Relaxed crystal structures

Cu3MgFe2O8 (C2/m), relaxed in r2SCANh:
{"group": "C2/m", "cell": {"a": 10.252, "b": 5.783, "c": 5.762, "beta": 124.51}, "sites": [["Mg", "2a", 0, 0, 0], ["Cu", "2c", 0, 0, 0.5], ["Cu", "4f", 0.25, 0.25, 0.5], ["Fe", "4i", 0.3868, 0, 0.1428], ["O", "4i", 0.269, 0, 0.752], ["O", "4i", 0.2459, 0, 0.2584], ["O", "8j", 0.0152, 0.2368, 0.2751]]}

Na4Cu3FeO8 (P2/m), relaxed in r2SCAN+U:
{"group": "P2/m", "cell": {"a": 5.973, "b": 5.589, "c": 5.853, "beta": 116.85}, "sites": [["Fe", "1a", 0, 0, 0], ["Cu", "1b", 0, 0.5, 0], ["Cu", "2j", 0.5, 0.2508, 0], ["Na", "2k", 0, 0.2522, 0.5], ["Na", "1g", 0.5, 0, 0.5], ["Na", "1h", 0.5, 0.5, 0.5], ["O", "2m", 0.2972, 0, 0.8079], ["O", "2n", 0.3167, 0.5, 0.7916], ["O", "4o", 0.8175, 0.2364, 0.7763]]}

Na4Cu3GaO8 (P2/m), relaxed in r2SCAN+U:
{"group": "P2/m", "cell": {"a": 6.02, "b": 5.554, "c": 5.87, "beta": 117.23}, "sites": [["Ga", "1a", 0, 0, 0], ["Cu", "1b", 0, 0.5, 0], ["Cu", "2j", 0.5, 0.251, 0], ["Na", "2k", 0, 0.2559, 0.5], ["Na", "1g", 0.5, 0, 0.5], ["Na", "1h", 0.5, 0.5, 0.5], ["O", "2m", 0.2992, 0, 0.8047], ["O", "2n", 0.3191, 0.5, 0.7917], ["O", "4o", 0.8194, 0.2547, 0.7766]]}
